Relaxed surfaces of CsBeSi3P5 (C2/c)

Miller indices refer to the conventional cell with roughly a = 10.3 Å, b = 10.3 Å, c = 32.7 Å, beta = 94.5°. A slab's termination, or an adsorbate's site, needn't be the most stable one. Unless it was free, the lattice is the bulk crystal's, which may come from another functional.

A (133) slab (32 Be, 32 Cs, 160 P and 96 Si atoms), relaxed in r2SCAN with the first 124 atoms held:
320
Lattice="16.2075 0 0 0.8101 34.2426 0 0 0 27.6778" pbc="T T F"
P 13.372 18.13 11.391
P 15.844 15.44 11.461
Cs 5.267 18.334 11.457
Cs 14.993 21.394 11.595
P 4.415 24.283 11.589
Si 2.821 8.563 11.71
Si 10.926 8.562 11.713
Be 8.509 11.241 11.718
Be 0.405 11.253 11.723
Si 6.083 13.912 11.747
Si 14.172 13.921 11.719
P 6.889 21.598 11.66
P 12.602 24.232 11.749
P 2.028 27.095 11.733
P 10.132 27.122 11.742
P 7.697 29.603 11.692
P 15.803 29.602 11.696
Cs 2.025 1.087 11.842
Cs 10.13 1.088 11.842
Si 11.751 16.628 11.757
P 13.287 32.45 11.807
P 5.183 32.454 11.808
Cs 6.077 3.898 12.751
Cs 14.182 3.899 12.752
P 3.73 6.779 12.787
P 11.834 6.775 12.785
P 4.415 14.997 12.845
Si 5.267 22.601 12.837
Si 10.934 25.317 12.847
P 1.214 9.627 12.898
P 9.32 9.625 12.902
P 6.886 12.107 12.851
P 14.99 12.134 12.86
P 10.129 17.631 12.933
Si 2.845 25.308 12.874
Be 8.509 27.988 12.875
Be 16.612 27.975 12.871
Si 6.091 30.667 12.88
Si 14.197 30.666 12.884
P 12.603 14.946 13.005
Cs 2.025 17.835 12.999
Cs 11.75 20.895 13.136
P 1.174 23.789 13.133
Si 2.026 5.357 13.223
Si 10.129 5.355 13.222
Si 7.714 8.068 13.242
Si 15.816 8.069 13.238
P 3.645 21.099 13.203
P 4.456 29.132 13.243
P 12.562 29.131 13.247
P 6.889 0.385 13.319
P 14.992 0.385 13.318
Be 5.267 10.729 13.256
Be 13.371 10.742 13.261
Si 2.845 13.414 13.287
Si 10.935 13.423 13.26
Si 8.509 16.127 13.298
P 9.361 23.737 13.292
P 6.886 26.622 13.286
P 14.989 26.595 13.277
P 2.11 31.981 13.27
P 10.213 31.977 13.269
P 2.836 3.604 14.359
P 10.94 3.604 14.36
P 0.322 6.255 14.409
P 8.425 6.251 14.408
P 6.079 9.1 14.435
P 14.18 9.101 14.431
P 3.649 11.609 14.392
P 11.753 11.636 14.4
P 1.174 14.494 14.386
Si 2.026 22.105 14.379
Si 7.689 24.818 14.391
Si 15.807 24.809 14.418
Be 5.267 27.502 14.421
Be 13.371 27.489 14.417
Si 2.821 30.164 14.436
Si 10.927 30.163 14.439
P 9.361 14.443 14.545
P 6.889 17.132 14.475
Cs 14.992 17.337 14.541
Si 8.509 32.874 14.455
Si 16.613 32.877 14.456
Cs 8.51 20.397 14.679
P 16.613 20.601 14.745
P 14.139 23.286 14.673
Si 4.443 7.565 14.798
Si 12.545 7.566 14.794
Be 2.026 10.244 14.803
Be 10.13 10.256 14.807
Si 7.689 12.924 14.803
Si 15.808 12.915 14.831
Si 5.268 15.631 14.841
P 6.119 23.234 14.833
P 3.649 26.125 14.826
P 11.752 26.097 14.818
P 1.214 28.606 14.776
P 9.32 28.605 14.78
Cs 3.647 0.091 14.927
Cs 11.75 0.09 14.926
P 6.804 31.452 14.891
P 14.908 31.456 14.893
Cs 7.699 2.902 15.836
Cs 15.802 2.901 15.835
P 5.351 5.778 15.869
P 13.455 5.782 15.871
P 0.403 11.11 15.936
P 8.507 11.137 15.944
P 14.14 14 15.929
Si 14.991 21.604 15.921
Si 4.451 24.32 15.931
P 2.837 8.628 15.986
P 10.939 8.629 15.982
P 3.646 16.633 16.017
Si 12.57 24.311 15.959
Be 2.026 26.991 15.959
Be 10.129 26.978 15.955
Si 7.714 29.669 15.968
Si 15.816 29.67 15.964
P 6.12 13.948 16.089
Cs 11.749 16.837 16.083
Cs 5.267 19.898 16.221
P 10.898 22.791 16.217
P 13.37 20.102 16.287
Cs 7.717 25.102 6.443
Cs 8.26 1.324 7.776
Cs 0.226 1.423 7.894
Cs 12.67 19.427 7.947
P 14.306 16.263 8.049
P 5.287 16.961 7.978
P 3.711 18.449 7.967
P 7.449 6.334 8.207
P 15.541 6.286 8.226
P 5.92 7.794 8.166
P 14.017 7.754 8.175
P 2.335 11.57 8.246
P 10.472 11.567 8.237
P 0.729 13.162 8.2
P 8.919 13.209 8.223
P 2.67 25.496 8.258
Si 4.688 26.213 8.318
Si 12.712 26.613 8.257
P 16.429 28.013 8.394
P 10.81 25.298 8.501
P 8.396 27.925 8.455
P 5.992 30.48 8.504
P 14.068 30.485 8.496
P 13.306 22.741 8.613
Si 7.178 32.35 8.576
P 3.635 33.411 8.57
P 11.721 33.449 8.567
Si 14.046 24.756 8.677
Si 15.194 32.337 8.73
Be 9.865 29.148 8.924
Be 1.691 29.194 8.929
Si 5.657 34.04 8.905
Si 13.748 34.102 8.868
Be 15.201 12.336 9.013
Be 7.138 12.438 9.012
Si 12.81 15.108 8.978
Si 4.489 15.239 8.962
Si 1.977 17.617 8.971
Si 1.328 9.879 9.137
Si 9.417 9.913 9.135
Cs 4.26 4.815 9.243
Cs 12.311 4.793 9.193
Cs 2.695 22.088 9.422
P 16.415 18.659 9.64
P 2.145 7.867 9.655
P 10.237 7.898 9.652
P 13.358 13.083 9.737
P 5.282 13.247 9.697
P 10.879 15.942 9.69
Cs 8.607 18.882 9.683
Si 11.566 23.597 9.75
Si 1.198 26.451 9.65
Be 6.909 28.925 9.739
Be 15.026 28.97 9.747
Si 4.549 31.686 9.698
Si 12.628 31.73 9.694
P 7.471 10.547 9.836
Si 9.293 26.358 9.773
P 15.591 10.482 9.854
P 2.645 15.795 9.968
P 7.632 24.807 10.033
Be 11.698 11.723 10.14
Be 3.603 11.802 10.094
Si 14.884 17.045 10.111
P 10.06 22.02 10.13
P 15.813 24.807 10.069
P 5.532 1.409 10.2
P 13.643 1.418 10.218
Si 0.401 6.458 10.227
Si 8.5 6.484 10.222
Si 6.032 8.844 10.175
Si 14.138 8.798 10.185
Si 1.089 14.206 10.185
Si 9.386 14.269 10.186
P 5.239 27.559 10.164
P 13.372 27.621 10.217
P 8.65 32.926 10.2
P 16.77 32.916 10.202
P 2.885 30.163 10.255
P 10.982 30.19 10.251
P 1.269 4.649 11.193
P 9.36 4.668 11.189
P 4.433 10.082 11.237
P 7.697 15.442 11.228
P 12.55 10.046 11.26
Si 8.48 23.102 11.265
Si 6.071 25.831 11.326
Si 14.162 25.844 11.303
Be 3.673 28.43 11.346
Be 11.769 28.468 11.349
P 6.789 7.184 11.448
P 2.064 12.589 11.373
P 10.179 12.568 11.371
Si 1.204 31.122 11.398
Si 9.286 31.145 11.391
Si 6.972 33.827 11.403
Si 15.068 33.828 11.404
P 14.899 7.148 11.461
P 3.745 31.048 16.23
P 11.843 31.084 16.217
Si 3.562 4.405 16.274
Si 11.674 4.403 16.274
Si 1.249 7.087 16.287
Si 9.331 7.11 16.279
Be 6.861 9.801 16.331
Be 14.974 9.764 16.329
P 8.471 25.643 16.305
P 16.564 25.663 16.307
Si 4.464 12.401 16.352
Si 12.58 12.387 16.374
Si 2.054 15.13 16.412
P 6.102 28.149 16.441
P 14.192 28.186 16.418
P 2.838 22.79 16.45
P 1.175 33.564 16.488
P 9.265 33.582 16.485
P 15.76 8.042 17.427
P 7.649 8.069 17.423
P 4.192 2.58 17.478
P 12.289 2.571 17.46
P 1.884 5.306 17.478
P 9.972 5.316 17.476
P 13.37 10.611 17.461
P 5.295 10.673 17.514
P 0.474 16.211 17.548
Si 1.149 23.963 17.492
Si 9.445 24.026 17.493
Be 15.044 26.509 17.537
Si 4.502 29.388 17.503
Si 12.605 29.434 17.493
Si 2.035 31.747 17.456
Si 10.133 31.773 17.451
P 2.902 13.425 17.645
P 10.929 13.425 17.609
Si 11.858 21.186 17.567
Be 6.932 26.43 17.584
P 7.89 22.437 17.71
P 3.063 27.685 17.842
P 11.151 27.75 17.823
Be 3.625 9.306 17.939
Be 11.716 9.262 17.931
Si 1.242 11.874 17.904
Si 15.176 14.635 17.928
P 13.384 25.148 17.941
Si 5.986 6.546 17.98
Si 14.114 6.502 17.984
Si 9.337 11.781 18.028
Cs 1.928 19.35 17.995
P 10.327 19.573 18.038
P 15.863 22.29 17.988
P 5.253 24.985 17.981
P 16.505 30.334 18.026
P 8.389 30.364 18.023
Cs 7.839 16.144 18.255
Cs 6.275 33.417 18.435
Si 1.118 28.319 18.542
Si 9.206 28.352 18.541
Cs 14.431 33.438 18.485
Be 8.843 9.037 18.749
Si 8.558 20.615 18.706
Si 6.046 22.993 18.716
Si 13.932 23.124 18.7
Be 3.397 25.794 18.665
Be 11.541 25.896 18.665
Si 12.994 4.13 18.81
Si 4.877 4.191 18.772
Be 0.669 9.084 18.754
Si 11.548 5.895 18.947
Si 12.696 13.475 19.001
P 6.9 4.82 19.108
P 15.021 4.782 19.111
Si 3.356 5.881 19.101
P 13.436 15.491 19.065
P 12.674 7.747 19.182
P 4.543 7.752 19.174
P 2.138 10.306 19.223
P 15.932 12.933 19.177
P 10.313 10.218 19.284
Si 14.03 11.619 19.42
Si 5.847 12.019 19.36
P 7.865 12.736 19.42
P 8.2 26.662 19.432
P 16.27 26.664 19.441
P 1.616 25.023 19.455
P 9.806 25.069 19.477
P 4.614 30.438 19.512
P 12.725 30.478 19.502
P 3.085 31.897 19.471
P 11.201 31.946 19.452
P 12.436 21.969 19.628
Cs 14.072 18.805 19.731
P 6.824 19.782 19.711
P 5.247 21.271 19.7
Cs 9.499 2.566 19.783
Cs 1.464 2.665 19.902
Cs 2.817 13.13 21.235

A (31-4) slab (32 Be, 32 Cs, 160 P and 96 Si atoms), relaxed in r2SCAN with the first 124 atoms held:
320
Lattice="16.2074 0 0 -7.2933 34.2426 0 0 0 27.6772" pbc="T T F"
P -0.404 16.634 11.39
P 2.068 13.944 11.46
Cs 7.698 16.838 11.456
Cs 1.216 19.899 11.594
P 6.846 22.787 11.589
Si 5.252 7.067 11.71
Si 13.358 7.066 11.713
Be 10.94 9.745 11.718
Be 2.836 9.758 11.722
Si 0.396 12.425 11.719
Si 8.514 12.416 11.746
P 9.32 20.102 11.66
P -1.174 22.736 11.749
P -3.644 25.626 11.742
P 4.459 25.599 11.733
P 2.027 28.106 11.696
P 10.129 28.108 11.691
Si -2.026 15.132 11.756
P -0.489 30.954 11.806
P 7.614 30.958 11.808
Cs -2.836 33.834 11.843
Cs 5.268 33.835 11.842
Cs 0.405 2.402 12.751
Cs 8.509 2.403 12.75
P 6.161 5.283 12.787
P 14.266 5.279 12.785
P 6.846 13.501 12.844
Si 7.698 21.105 12.836
Si -2.842 23.821 12.847
P 3.646 8.131 12.897
P 11.751 8.129 12.902
P 1.213 10.638 12.86
P 9.317 10.611 12.851
P 12.56 16.135 12.933
Si 5.276 23.812 12.874
Be -5.267 26.492 12.875
Be 2.836 26.479 12.871
Si 0.42 29.17 12.883
Si 8.522 29.171 12.88
P -1.173 13.45 13.004
Cs 4.456 16.339 12.999
Cs -2.026 19.399 13.137
P 3.605 22.293 13.133
Si 4.457 3.861 13.223
Si 12.561 3.859 13.222
Si 2.039 6.573 13.238
Si 10.145 6.572 13.242
P 6.077 19.603 13.203
P -1.214 27.635 13.246
P 6.887 27.636 13.242
Be -0.405 9.246 13.26
Be 7.698 9.233 13.256
Si 5.276 11.918 13.287
Si 13.366 11.927 13.259
Si 10.94 14.631 13.298
P -4.415 22.241 13.291
P 1.213 25.099 13.277
P 9.317 25.126 13.286
P -3.563 30.481 13.269
P 4.541 30.485 13.27
P -6.078 33.131 13.319
P 2.026 33.132 13.317
P 5.267 2.109 14.359
P 13.371 2.108 14.36
P 2.753 4.759 14.408
P 10.856 4.755 14.407
P 0.404 7.605 14.431
P 8.51 7.604 14.435
P -2.024 10.141 14.4
P 6.08 10.114 14.391
P 3.605 12.998 14.386
Si 4.457 20.609 14.379
Si 2.031 23.313 14.418
Si 10.121 23.322 14.391
Be -0.405 25.994 14.417
Be 7.699 26.006 14.421
Si -2.85 28.667 14.439
Si 5.252 28.668 14.435
P 11.792 12.947 14.545
P 9.32 15.637 14.474
Cs 1.215 15.841 14.541
Si -5.267 31.378 14.455
Si 2.836 31.381 14.455
Cs 10.941 18.901 14.678
P 2.837 19.105 14.744
P 0.363 21.79 14.673
Si -1.231 6.07 14.794
Si 6.875 6.069 14.798
Be 4.457 8.748 14.802
Be 12.561 8.76 14.806
Si 2.031 11.419 14.831
Si 10.121 11.428 14.803
Si 7.699 14.135 14.841
P 8.551 21.738 14.833
P -2.024 24.601 14.817
P 6.08 24.629 14.826
P -4.456 27.109 14.78
P 3.646 27.11 14.776
P 1.131 29.961 14.892
P 9.236 29.957 14.89
Cs -1.215 32.838 14.926
Cs 6.888 32.836 14.927
Cs 2.026 1.406 15.834
Cs 10.129 1.405 15.835
P -0.322 4.286 15.871
P 7.783 4.282 15.87
P 2.834 9.614 15.935
P 10.938 9.641 15.944
P 0.363 12.504 15.929
Si 1.215 20.108 15.921
Si 6.883 22.824 15.931
P 5.268 7.132 15.986
P 13.37 7.134 15.982
P 6.077 15.137 16.017
Si -1.207 22.815 15.958
Be -3.647 25.482 15.955
Be 4.457 25.495 15.959
Si 2.039 28.174 15.964
Si 10.145 28.173 15.967
P 8.551 12.452 16.089
Cs -2.027 15.341 16.083
Cs 7.699 18.402 16.221
P -2.878 21.295 16.217
P -0.406 18.606 16.287
Cs 10.138 23.601 6.45
Cs -4.692 34.11 7.816
Cs -1.105 17.932 7.945
Cs 3.451 34.12 7.852
P 0.529 14.767 8.049
P 7.719 15.466 7.979
P 6.141 16.952 7.965
P 1.773 4.806 8.219
P 9.874 4.828 8.211
P 0.243 6.266 8.173
P 8.348 6.291 8.168
P 4.767 10.075 8.245
P 12.903 10.07 8.237
P 3.161 11.668 8.2
P 11.349 11.712 8.223
P 5.101 24.001 8.256
Si 7.12 24.715 8.32
Si -1.065 25.115 8.258
P 2.653 26.517 8.394
P -2.968 23.802 8.499
P -5.38 26.429 8.454
P 0.292 28.989 8.496
P 8.425 28.985 8.504
P -0.471 21.246 8.612
Si 9.606 30.857 8.586
P 6.066 31.916 8.57
P -2.054 31.952 8.565
Si 0.27 23.261 8.68
Si 1.427 30.842 8.711
Be -3.913 27.652 8.925
Be 4.123 27.699 8.928
Si 8.087 32.549 8.904
Si -0.028 32.599 8.875
Be 1.425 10.841 9.012
Be 9.568 10.941 9.012
Si -0.967 13.612 8.978
Si 6.919 13.743 8.96
Si 4.407 16.12 8.97
Si 3.76 8.385 9.136
Si 11.848 8.416 9.136
Cs 6.671 3.31 9.219
Cs 14.763 3.303 9.216
Cs 5.122 20.598 9.423
P 2.638 17.163 9.639
Si 3.63 24.955 9.65
P 4.577 6.373 9.654
P 12.668 6.401 9.652
P -0.418 11.588 9.737
P 7.713 11.751 9.696
P -2.898 14.446 9.69
Cs 11.039 17.386 9.684
Si -2.211 22.102 9.749
Be 9.342 27.429 9.739
Be 1.249 27.475 9.746
Si -1.145 30.232 9.693
Si 6.979 30.19 9.698
P 9.902 9.05 9.835
Si -4.483 24.862 9.773
P 1.815 8.988 9.854
P 5.077 14.3 9.969
P 10.063 23.311 10.034
Be -2.079 10.227 10.14
Be 6.034 10.306 10.094
Si 1.107 15.549 10.11
P -3.716 20.525 10.129
P 2.039 23.311 10.07
Si 2.834 4.965 10.227
Si 10.93 4.986 10.222
Si 0.361 7.305 10.186
Si 8.463 7.346 10.174
Si 3.521 12.71 10.185
Si 11.816 12.773 10.185
P -0.404 26.125 10.216
P 7.671 26.063 10.164
P -5.125 31.432 10.201
P 2.991 31.419 10.202
P 0.681 34.164 10.213
P 8.769 34.157 10.203
P -2.795 28.695 10.25
P 5.317 28.667 10.254
P 3.7 3.155 11.194
P 11.792 3.171 11.188
P 6.864 8.586 11.236
P 10.128 13.946 11.227
P -1.227 8.551 11.26
Si 10.912 21.606 11.266
Si 0.386 24.349 11.303
Si 8.502 24.335 11.326
Be 6.105 26.934 11.346
Be -2.008 26.972 11.348
P 9.221 5.687 11.448
P 4.495 11.093 11.372
P 12.609 11.073 11.371
Si -4.49 29.648 11.391
Si 3.634 29.627 11.397
Si -6.805 32.332 11.403
Si 1.293 32.331 11.403
P 1.122 5.654 11.459
P -1.933 29.586 16.218
P 6.176 29.553 16.229
Si 5.995 2.908 16.274
Si 14.104 2.908 16.274
Si 3.68 5.591 16.286
Si 11.763 5.613 16.28
Be 1.198 8.267 16.329
Be 9.292 8.305 16.331
P 10.902 24.147 16.305
P 2.788 24.167 16.306
Si -1.196 10.891 16.374
Si 6.895 10.905 16.351
Si 4.485 13.634 16.412
P 5.269 21.294 16.45
P 0.417 26.689 16.417
P 8.533 26.654 16.441
P -4.51 32.085 16.483
P 3.605 32.069 16.489
P 1.984 6.545 17.427
P 10.081 6.573 17.423
P 6.628 1.082 17.474
P 14.716 1.076 17.464
P 4.314 3.808 17.476
P 12.406 3.821 17.475
P -0.407 9.115 17.461
P 7.726 9.177 17.514
P 2.905 14.715 17.548
Si -4.331 22.529 17.492
Si 3.581 22.467 17.492
Be 1.268 25.012 17.537
Si -1.171 27.935 17.491
Si 6.934 27.894 17.503
Si -3.644 30.275 17.45
Si 4.467 30.253 17.456
P 5.334 11.929 17.643
P 13.358 11.929 17.607
Si -1.918 19.69 17.567
Be 9.363 24.934 17.584
P 10.321 20.94 17.708
P 5.495 26.19 17.842
P -2.626 26.252 17.823
Be 6.055 7.81 17.938
Be 14.148 7.765 17.931
Si 3.673 10.378 17.904
Si 1.401 13.138 17.928
P -0.393 23.652 17.941
Si 0.335 5.008 17.985
Si 8.418 5.049 17.98
Si 11.767 10.285 18.028
Cs 4.358 17.854 17.993
P -3.448 18.077 18.038
P 2.087 20.794 17.987
P 7.685 23.489 17.981
P 2.729 28.839 18.025
P -5.388 28.867 18.023
Cs 10.275 14.642 18.254
Si 3.549 26.824 18.542
Si -4.571 26.855 18.542
Cs 0.634 31.936 18.461
Cs 8.726 31.929 18.458
Be 11.274 7.541 18.75
Si 10.99 19.12 18.708
Si 8.478 21.497 18.717
Si 0.157 21.628 18.699
Be 5.829 24.299 18.665
Be -2.236 24.399 18.665
Si 15.426 2.641 18.803
Si 7.31 2.691 18.773
Be 3.103 7.587 18.752
Si 13.97 4.398 18.967
Si -1.08 11.979 18.997
P 1.244 3.288 19.112
P 9.331 3.324 19.107
Si 5.791 4.383 19.091
P -0.34 13.994 19.065
P -1.102 6.251 19.181
P 6.972 6.255 19.173
P 4.57 8.811 19.223
P 2.157 11.438 19.179
P 12.744 8.723 19.283
Si 0.255 10.125 19.419
Si 8.277 10.525 19.357
P 10.296 11.239 19.421
P 2.494 25.169 19.44
P 10.63 25.165 19.432
P 4.048 23.527 19.454
P -3.971 23.572 19.477
P 7.049 28.949 19.509
P -1.054 28.974 19.504
P -2.583 30.434 19.458
P 5.523 30.412 19.466
P -1.339 20.473 19.628
Cs 0.294 17.308 19.732
P 9.256 18.287 19.712
P 7.678 19.774 19.698
Cs 11.946 1.12 19.825
Cs 3.881 1.13 19.861
Cs 5.259 11.639 21.227

A (111) slab (16 Be, 16 Cs, 80 P and 48 Si atoms), relaxed in r2SCAN with the first 61 atoms held:
160
Lattice="7.2482 0 0 -1.8123 33.8181 0 0 0 30.2979" pbc="T T F"
Si 0 31.161 12.453
P 0.094 4.798 12.645
P 3.53 4.798 12.645
Si 0.002 11.523 12.618
Si 3.622 11.523 12.618
Cs 1.812 18.817 12.782
Cs 5.437 18.818 12.782
P 1.812 12.814 13.091
P 5.436 12.81 13.089
P 0 26.857 13.139
P 3.624 26.885 13.147
Si 1.796 28.184 13.508
Si 5.452 28.184 13.508
Cs 1.812 1.666 13.656
P 5.436 1.873 13.713
Be 1.812 8.576 13.696
Be 5.436 8.589 13.699
P 0.003 9.733 14.018
P 3.622 9.733 14.017
P 1.814 24.085 14.247
P 5.433 24.085 14.246
Be 0 25.229 14.565
Be 3.624 25.242 14.568
P 0 31.945 14.551
Cs 3.624 32.152 14.608
Si -0.016 5.634 14.756
Si 3.64 5.634 14.756
P 1.812 6.934 15.117
P 5.436 6.961 15.125
P 0 21.008 15.175
P 3.624 21.004 15.173
Cs -0.001 15 15.482
Cs 3.624 15.001 15.483
Si 1.814 22.295 15.646
Si 5.434 22.295 15.646
P 1.906 29.02 15.619
P 5.342 29.02 15.619
Si 5.436 2.657 15.811
Si 0 30.192 15.945
P 0.093 3.832 16.138
P 3.531 3.832 16.138
Si 0.002 10.543 16.14
Si 3.622 10.543 16.14
P 1.811 18.053 16.331
P 5.437 18.054 16.331
P 1.812 11.893 16.401
P 5.436 11.889 16.401
P 0 25.887 16.626
P 3.624 25.915 16.634
Si 0 19.324 16.684
Si 3.624 19.321 16.684
Si 1.796 27.214 16.996
Si 5.452 27.214 16.996
Cs 1.812 0.694 17.146
P 5.436 0.902 17.203
Be 1.812 7.592 17.184
Be 5.436 7.605 17.187
P 0.002 8.735 17.501
P 3.622 8.735 17.501
P 1.814 23.141 17.746
P 5.434 23.141 17.746
P -0.001 23.081 8.043
P 3.624 23.075 8.04
P -1.179 30.461 8.352
P 1.181 30.461 8.351
Cs 0 17.019 8.483
Cs 3.624 17.011 8.515
Si 1.814 24.113 8.819
Si 5.433 24.115 8.817
Si 0.002 12.484 8.95
Si 3.622 12.517 9.013
P -0.022 5.956 9.094
P 3.646 5.956 9.094
P 1.81 20.02 9.201
P 5.437 20.02 9.201
P 1.805 13.831 9.326
P 5.443 13.825 9.326
Si 5.436 4.778 9.526
P 0 27.58 9.504
P 3.624 27.807 9.465
Si 0.003 31.812 9.546
Si 0 21.284 9.568
Si 3.624 21.279 9.569
Cs 1.813 2.886 9.684
Si 1.728 28.906 10.034
Si 5.52 28.907 10.034
P 5.436 2.754 10.298
P 3.622 10.749 10.47
P 0.002 10.757 10.471
Cs 3.627 32.972 10.519
Be 1.808 9.683 10.582
Be 5.44 9.693 10.584
P 1.832 25.075 10.811
P 5.415 25.075 10.811
Be 3.624 26.274 11.045
Be -0.001 26.148 11.108
Si -0.024 6.57 11.228
Si 3.648 6.57 11.228
P 0 33.069 11.241
Si 1.814 14.489 11.53
Si 5.434 14.487 11.529
P 1.812 7.858 11.617
P 5.436 7.903 11.664
P 0 21.93 11.758
P 3.624 21.903 11.767
P -0.001 15.77 11.858
P 3.625 15.77 11.873
Si 1.822 23.249 12.123
Si 5.425 23.249 12.123
P 1.891 29.959 12.061
P 5.357 29.959 12.061
Si 5.436 3.625 12.374
Be 3.624 24.168 17.785
Be 0 24.288 18.076
P 0 31.003 18.081
Si -0.013 4.696 18.211
Si 3.637 4.696 18.211
Cs 3.624 31.414 18.298
P 1.812 5.984 18.627
P 5.436 6.009 18.646
Si 1.812 12.491 18.639
Si 5.436 12.492 18.639
P 0 13.783 18.927
P 3.625 13.783 18.928
P -0.001 20.028 18.878
P 3.623 19.992 18.87
P 1.999 28.145 18.977
P 5.248 28.145 18.977
Si 1.833 21.374 19.209
Si 5.414 21.374 19.208
Si 0 29.084 19.256
Si 5.436 1.552 19.363
P 0.062 2.868 19.562
P 3.561 2.868 19.562
Si -0.001 9.526 19.621
Si 3.625 9.528 19.62
Cs 1.811 16.741 19.752
Cs 5.437 16.742 19.755
P 1.812 10.802 20.172
P 5.437 10.803 20.169
P -0.001 25.06 20.165
Si 1.62 26.591 20.539
Si 5.627 26.591 20.539
Be 1.812 6.677 20.724
Be 5.437 6.665 20.764
P 5.436 0.024 20.866
P 0.001 7.71 20.915
P 3.624 7.708 20.91
Be -0.001 23.136 21.03
Be 3.623 23.417 21.1
P 1.865 22.25 21.212
P 5.38 22.249 21.212
P 3.623 25.608 21.155
Si -0.027 4.189 21.316
Si 3.65 4.188 21.316
P -0.001 28.16 21.475
Cs 1.812 0.447 21.627
Cs 3.623 29.735 21.969
P 1.812 4.929 22.316
P 5.436 4.946 22.373

A (111) slab (16 Be, 16 Cs, 80 P and 48 Si atoms), relaxed in r2SCAN with the first 61 atoms held:
160
Lattice="7.2482 0 0 -1.8123 33.8181 0 0 0 30.2979" pbc="T T F"
Si 0 31.161 12.453
P 0.094 4.798 12.645
P 3.53 4.798 12.645
Si 0.002 11.523 12.618
Si 3.622 11.523 12.618
Cs 1.812 18.817 12.782
Cs 5.437 18.818 12.782
P 1.812 12.814 13.091
P 5.436 12.81 13.089
P 0 26.857 13.139
P 3.624 26.885 13.147
Si 1.796 28.184 13.508
Si 5.452 28.184 13.508
Cs 1.812 1.666 13.656
P 5.436 1.873 13.713
Be 1.812 8.576 13.696
Be 5.436 8.589 13.699
P 0.003 9.733 14.018
P 3.622 9.733 14.017
P 1.814 24.085 14.247
P 5.433 24.085 14.246
Be 0 25.229 14.565
Be 3.624 25.242 14.568
P 0 31.945 14.551
Cs 3.624 32.152 14.608
Si -0.016 5.634 14.756
Si 3.64 5.634 14.756
P 1.812 6.934 15.117
P 5.436 6.961 15.125
P 0 21.008 15.175
P 3.624 21.004 15.173
Cs -0.001 15 15.482
Cs 3.624 15.001 15.483
Si 1.814 22.295 15.646
Si 5.434 22.295 15.646
P 1.906 29.02 15.619
P 5.342 29.02 15.619
Si 5.436 2.657 15.811
Si 0 30.192 15.945
P 0.093 3.832 16.138
P 3.531 3.832 16.138
Si 0.002 10.543 16.14
Si 3.622 10.543 16.14
P 1.811 18.053 16.331
P 5.437 18.054 16.331
P 1.812 11.893 16.401
P 5.436 11.889 16.401
P 0 25.887 16.626
P 3.624 25.915 16.634
Si 0 19.324 16.684
Si 3.624 19.321 16.684
Si 1.796 27.214 16.996
Si 5.452 27.214 16.996
Cs 1.812 0.694 17.146
P 5.436 0.902 17.203
Be 1.812 7.592 17.184
Be 5.436 7.605 17.187
P 0.002 8.735 17.501
P 3.622 8.735 17.501
P 1.814 23.141 17.746
P 5.434 23.141 17.746
P 0 23.084 8.042
P 3.624 23.078 8.038
Cs 0 17.04 8.413
P -1.181 30.465 8.353
P 1.179 30.466 8.354
Cs 3.625 16.993 8.582
Si 0.002 12.408 8.842
Si 1.814 24.109 8.823
Si 5.434 24.115 8.819
P 0 5.948 9.095
P 3.623 5.947 9.094
Si 3.622 12.58 9.168
P 1.81 20.019 9.2
P 5.438 20.02 9.199
P 1.778 13.824 9.327
P 5.469 13.819 9.327
Si 5.436 4.815 9.519
P 0 27.581 9.506
P 3.624 27.807 9.464
Si 0 21.284 9.57
Si 3.624 21.279 9.569
Si -0.001 31.81 9.554
Cs 1.811 2.908 9.679
Si 1.728 28.909 10.033
Si 5.52 28.908 10.033
P 5.435 2.78 10.29
P 3.623 10.723 10.466
P 0.002 10.763 10.475
Cs 3.623 33.017 10.527
Be 1.792 9.671 10.582
Be 5.457 9.679 10.584
P 1.833 25.076 10.812
P 5.416 25.076 10.812
Be 3.624 26.277 11.045
Be 0 26.15 11.107
Si -0.022 6.565 11.218
Si 3.646 6.564 11.218
P -0.001 33.07 11.245
Si 1.821 14.49 11.529
Si 5.427 14.488 11.529
P 1.813 7.853 11.62
P 5.435 7.895 11.666
P -0.001 15.773 11.826
P 0 21.93 11.76
P 3.624 21.903 11.767
P 3.625 15.772 11.899
Si 1.823 23.249 12.124
Si 5.425 23.25 12.123
P 1.894 29.959 12.062
P 5.354 29.959 12.062
Si 5.436 3.627 12.37
Be 3.624 24.167 17.782
Be 0 24.287 18.075
P 0 31.001 18.083
Si -0.013 4.701 18.207
Si 3.636 4.7 18.207
Cs 3.624 31.413 18.313
P 1.812 5.984 18.627
P 5.436 6.006 18.644
Si 1.812 12.492 18.638
Si 5.436 12.493 18.637
P 0 13.787 18.924
P 3.624 13.785 18.929
P 0 20.027 18.879
P 3.624 19.991 18.87
P 2 28.143 18.978
P 5.248 28.143 18.978
Si 1.833 21.374 19.209
Si 5.415 21.373 19.209
Si 0 29.082 19.257
Si 5.436 1.569 19.356
P 0.065 2.878 19.568
P 3.558 2.878 19.567
Si -0.001 9.526 19.623
Si 3.625 9.534 19.622
Cs 1.811 16.739 19.755
Cs 5.437 16.738 19.757
P 1.811 10.809 20.173
P 5.438 10.81 20.17
P 0 25.055 20.165
Si 1.62 26.587 20.539
Si 5.628 26.587 20.539
Be 1.811 6.702 20.719
Be 5.438 6.686 20.753
P 5.436 0.037 20.863
P 0.001 7.735 20.946
P 3.624 7.732 20.931
Be 0 23.133 21.032
Be 3.624 23.417 21.1
P 1.867 22.248 21.213
P 5.381 22.248 21.213
P 3.624 25.609 21.165
Si -0.027 4.205 21.321
Si 3.65 4.203 21.321
P 0 28.154 21.476
Cs 1.811 0.461 21.627
Cs 3.623 29.649 22.011
P 1.812 4.944 22.32
P 5.435 4.958 22.378
